Relaxed point defects in Bi7Ta3O18 (P1)

Each is one defect in a periodic cell, named by the atoms that it adds and removes. Nearby atoms may have rearranged, and its site needn't be the most stable one. Unless it was free, the lattice is the bulk crystal's, which may come from another functional.

One O vacancy (Bi28O71Ta12, charge +2), loosely relaxed in HSE06:
111
Lattice="-6.6452 -7.6147 0.0371 -6.6654 7.6114 0.032 1.1461 3.792 -16.2097" pbc="T T T"
Bi -9.109 1.866 -16.006
Bi -2.422 5.681 -16.036
Bi -2.361 1.979 -15.878
Bi -8.976 5.599 -15.866
O -7.208 -0.04 -15.331
O -4.505 5.935 -15.273
O -4.498 9.22 -15.254
O -4.452 -1.627 -15.249
O -4.422 1.559 -15.222
O -7.288 7.579 -15.192
O -1.296 3.707 -15.103
O -7.911 3.896 -15.083
O -2.381 6.027 -13.777
O -9.031 1.542 -13.718
O -2.357 1.608 -13.672
O -9.03 5.968 -13.676
O -10.699 3.777 -13.575
O -4.043 3.783 -13.597
Bi -7.497 -0.021 -13.234
Ta -11.039 1.882 -13.153
Ta -4.41 1.88 -13.181
Ta -4.363 5.676 -13.155
Ta -4.375 -1.937 -13.134
O -6.293 2.241 -13.095
Bi -7.466 7.592 -13.149
O -6.267 -2.302 -13.026
O -4.829 -0.029 -12.989
Bi -7.872 3.812 -12.98
Bi -1.22 3.761 -12.993
O -6.263 5.33 -12.955
O -4.844 7.586 -13.025
O -6.287 9.838 -13.017
O -3.732 -2.113 -11.393
O -10.44 2.056 -11.357
O -3.834 2.064 -11.374
O -3.695 5.523 -11.414
O -2.825 -0.002 -9.761
O -9.463 -0.001 -9.723
O -8.003 2.316 -9.679
O -1.363 2.319 -9.722
Bi -6.274 -3.7 -9.598
O -7.977 -2.271 -9.593
Bi -6.287 3.905 -9.615
O -7.988 5.353 -9.618
Bi -6.666 -0.039 -9.503
Ta -9.818 1.904 -9.507
Ta -3.178 1.904 -9.538
Ta -3.227 5.732 -9.459
Bi -6.692 7.562 -9.537
Ta -3.223 -1.887 -9.445
O -5.226 -1.626 -9.177
O -5.236 5.991 -9.197
O -10.286 3.801 -9.12
O -3.636 3.809 -9.144
O -11.854 1.53 -8.987
O -5.209 1.559 -8.994
O -6.322 -3.89 -7.512
O -9.717 -1.588 -7.472
O -3.063 -1.594 -7.503
O -9.754 1.61 -7.469
O -3.087 1.61 -7.502
O -6.399 3.741 -7.529
O -6.92 7.725 -7.455
O -6.895 0.058 -7.425
Bi -12.014 1.744 -6.775
Bi -5.342 1.811 -6.746
Bi -2.037 3.805 -6.668
Bi -8.625 3.789 -6.593
Bi -2.172 -0.031 -6.253
Bi -8.807 -0.024 -6.216
Bi -5.42 -2.041 -6.089
Bi -5.4 5.553 -6.125
O -4.044 3.815 -5.659
O -11.063 -0.074 -5.419
O -4.414 -0.065 -5.443
O -10.595 3.871 -5.396
O -7.716 5.403 -5.364
O -7.743 -2.213 -5.345
O -7.682 2.291 -5.305
O -1.171 2.313 -5.284
O -5.605 -2.261 -3.847
O -0.515 0.034 -3.765
O -5.595 5.359 -3.848
O -7.189 0.017 -3.746
O -5.603 -5.378 -3.477
O -5.59 2.216 -3.467
Ta -7.544 1.899 -3.367
Ta -0.928 1.907 -3.405
Bi -4.076 -3.858 -3.333
Ta -7.611 -1.888 -3.303
O -2.79 -1.531 -3.287
Bi -4.447 0.041 -3.263
Bi -11.109 0.08 -3.261
O -9.514 1.643 -3.315
Bi -4.056 3.755 -3.322
Ta -7.593 5.725 -3.324
O -9.451 -1.49 -3.179
O -2.84 1.547 -3.183
O -7.869 -3.785 -2.864
O -7.861 3.828 -2.908
O -7.087 -1.601 -1.46
O -7.107 6.064 -1.473
O -7.342 1.556 -1.379
O -7.311 -5.961 -1.313
O -4.411 3.827 -0.982
O -11.21 0.021 -0.553
O -4.553 -0.02 -0.593
Bi -6.654 -3.924 -0.358
Bi -6.633 3.753 -0.37
Bi -6.652 -7.596 0.019
Bi -6.674 -0.009 0.002

One O vacancy (Bi28O71Ta12, charge +1, atomic moments summing to 0.6 μB), loosely relaxed in HSE06:
111
Lattice="-6.6452 -7.6147 0.0371 -6.6654 7.6114 0.032 1.1461 3.792 -16.2097" pbc="T T T"
Bi -9.074 1.861 -15.988
Bi -2.384 5.687 -16.015
Bi -2.387 1.951 -15.922
Bi -9.006 5.623 -15.901
O -7.243 -0.037 -15.285
O -4.487 5.946 -15.265
O -4.465 -1.654 -15.245
O -4.446 1.582 -15.225
O -7.301 7.584 -15.205
O -4.481 9.211 -15.25
O -1.288 3.727 -15.112
O -7.908 3.876 -15.087
O -2.381 6.001 -13.759
O -9.034 1.565 -13.698
O -2.373 1.586 -13.684
O -9.039 5.991 -13.683
O -10.695 3.779 -13.569
O -4.041 3.78 -13.595
Bi -7.503 -0.02 -13.212
Ta -11.044 1.881 -13.154
Ta -4.414 1.882 -13.177
Ta -4.37 5.677 -13.153
Bi -7.502 7.595 -13.157
Ta -4.379 -1.938 -13.137
O -6.291 2.243 -13.072
O -6.265 -2.303 -13.005
O -4.822 -0.028 -12.995
Bi -7.883 3.807 -12.992
Bi -1.229 3.767 -13.01
O -6.262 5.325 -12.969
O -4.822 7.587 -13.016
O -6.287 9.843 -13.037
O -3.726 -2.112 -11.393
O -3.833 2.068 -11.371
O -3.704 5.516 -11.408
O -10.457 2.063 -11.348
O -2.825 0.001 -9.766
O -9.468 0.002 -9.725
O -8.011 2.318 -9.678
O -1.364 2.32 -9.718
Bi -6.282 -3.699 -9.601
O -7.979 -2.265 -9.595
Bi -6.301 3.904 -9.614
O -7.991 5.356 -9.614
Bi -6.68 -0.035 -9.516
Ta -9.83 1.905 -9.506
Ta -3.182 1.905 -9.535
Ta -3.235 5.733 -9.46
Bi -6.694 7.569 -9.536
Ta -3.23 -1.883 -9.448
O -5.232 -1.62 -9.187
O -5.241 5.994 -9.199
O -10.288 3.805 -9.117
O -3.635 3.811 -9.145
O -11.859 1.536 -8.983
O -5.214 1.561 -9.003
O -6.328 -3.891 -7.518
O -9.723 -1.585 -7.474
O -3.072 -1.588 -7.507
O -9.765 1.609 -7.465
O -3.103 1.607 -7.504
O -6.394 3.732 -7.531
O -6.923 7.726 -7.458
O -6.912 0.084 -7.441
Bi -12.014 1.756 -6.756
Bi -5.352 1.808 -6.755
Bi -2.04 3.805 -6.672
Bi -8.66 3.79 -6.597
Bi -8.808 -0.026 -6.215
Bi -2.171 -0.023 -6.249
Bi -5.401 -2.054 -6.092
Bi -5.408 5.548 -6.123
O -4.049 3.819 -5.67
O -10.637 3.87 -5.46
O -11.055 -0.083 -5.416
O -4.397 -0.072 -5.437
O -7.746 5.394 -5.359
O -7.757 -2.222 -5.348
O -7.733 2.287 -5.298
O -1.187 2.298 -5.305
O -5.603 5.342 -3.859
O -5.603 -2.264 -3.848
O -7.192 0.012 -3.764
O -0.532 0.017 -3.796
O -5.595 -5.403 -3.557
O -5.594 2.211 -3.498
Ta -7.552 1.892 -3.365
Ta -0.915 1.895 -3.412
Bi -4.084 -3.868 -3.313
Ta -7.609 -1.892 -3.312
Bi -4.45 0.041 -3.255
Bi -4.056 3.742 -3.322
Ta -7.604 5.715 -3.325
O -9.453 -1.507 -3.175
O -2.794 -1.528 -3.238
Bi -11.113 0.065 -3.248
O -2.835 1.543 -3.179
O -9.507 1.595 -3.249
O -7.846 -3.794 -2.887
O -7.864 3.818 -2.906
O -7.08 -1.582 -1.475
O -7.085 6.052 -1.487
O -7.242 -5.991 -1.367
O -7.309 1.567 -1.385
O -4.411 3.83 -1.001
O -11.206 0.01 -0.574
O -4.554 -0.012 -0.61
Bi -6.587 -3.891 -0.404
Bi -6.618 3.757 -0.374
Bi -6.638 -7.594 0.001
Bi -6.667 0.005 0

One O vacancy (Bi28O71Ta12), loosely relaxed in HSE06:
111
Lattice="-6.6452 -7.6147 0.0371 -6.6654 7.6114 0.032 1.1461 3.792 -16.2097" pbc="T T T"
Bi -2.337 5.764 -15.972
Bi -9.008 1.784 -15.937
Bi -2.346 1.983 -15.94
Bi -8.979 5.61 -15.923
O -4.399 -1.664 -15.268
O -4.391 1.603 -15.254
O -7.585 -0.002 -15.248
O -4.453 5.977 -15.232
O -7.256 7.593 -15.179
O -4.443 9.194 -15.219
O -1.267 3.728 -15.094
O -7.901 3.873 -15.068
O -2.364 1.586 -13.67
O -2.375 5.947 -13.686
O -9.022 5.999 -13.662
O -9.032 1.631 -13.612
O -10.695 3.791 -13.559
O -4.049 3.78 -13.592
Ta -4.367 -1.924 -13.161
Bi -7.55 -0.01 -13.191
Ta -4.403 1.879 -13.205
Ta -11.056 1.892 -13.137
O -6.289 2.237 -13.108
Ta -4.379 5.678 -13.135
Bi -7.521 7.598 -13.144
O -6.262 -2.286 -13.042
O -4.826 -0.022 -13.029
Bi -7.887 3.798 -12.981
Bi -1.228 3.793 -13.003
O -6.26 5.329 -12.95
O -4.792 7.593 -12.979
O -6.285 9.857 -13.011
O -3.744 -2.094 -11.394
O -3.843 2.062 -11.38
O -3.72 5.504 -11.381
O -10.481 2.082 -11.319
O -2.828 0.008 -9.765
O -9.48 0.008 -9.721
O -8.022 2.326 -9.665
O -1.37 2.326 -9.717
Bi -6.287 -3.703 -9.596
O -7.984 -2.255 -9.581
Bi -6.312 3.912 -9.603
O -8.004 5.352 -9.6
Ta -3.237 -1.875 -9.454
Bi -6.693 -0.031 -9.517
Ta -9.847 1.912 -9.492
Ta -3.193 1.91 -9.549
Bi -6.687 7.597 -9.503
Ta -3.247 5.737 -9.45
O -5.244 -1.615 -9.183
O -5.248 6 -9.185
O -10.302 3.815 -9.109
O -3.639 3.812 -9.149
O -11.867 1.566 -8.957
O -5.218 1.564 -9.012
O -6.348 -3.883 -7.517
O -9.746 -1.582 -7.464
O -3.099 -1.58 -7.507
O -6.924 0.115 -7.455
O -3.125 1.612 -7.509
O -6.352 3.727 -7.523
O -9.776 1.614 -7.449
O -6.921 7.714 -7.441
Bi -5.333 1.813 -6.766
Bi -11.975 1.823 -6.683
Bi -2.048 3.813 -6.682
Bi -8.712 3.797 -6.592
Bi -8.807 -0.023 -6.198
Bi -2.154 -0.019 -6.24
Bi -5.364 -2.049 -6.131
Bi -5.407 5.569 -6.117
O -4.059 -3.778 -5.662
O -4.059 3.834 -5.68
O -11.013 -0.094 -5.389
O -4.354 -0.084 -5.419
O -7.798 -2.234 -5.338
O -1.228 2.295 -5.322
O -7.818 5.384 -5.322
O -7.873 2.29 -5.24
O -5.594 -2.272 -3.879
O -5.619 5.32 -3.873
O -7.215 0.008 -3.778
O -0.572 -0.003 -3.839
O -5.587 -5.444 -3.689
O -5.609 2.199 -3.544
Ta -0.913 1.876 -3.43
Ta -7.611 -1.893 -3.332
Ta -7.582 1.891 -3.333
Bi -4.081 3.732 -3.331
Ta -7.627 5.704 -3.303
Bi -4.161 -3.871 -3.222
Bi -11.113 0.044 -3.2
Bi -4.454 0.041 -3.235
O -2.828 1.539 -3.153
O -9.455 -1.538 -3.132
O -2.803 -1.528 -3.118
O -9.496 1.526 -3.072
O -7.787 -3.807 -2.886
O -7.842 3.81 -2.849
O -7.022 -1.572 -1.508
O -7.024 6.069 -1.496
O -7.114 -6.016 -1.446
O -7.228 1.572 -1.366
O -4.392 3.81 -1.003
Bi -6.406 -3.864 -0.578
O -4.532 -0.028 -0.627
O -11.177 0.05 -0.608
Bi -6.601 3.757 -0.355
Bi -13.238 0.041 0.019
Bi -6.612 -0.018 -0.002
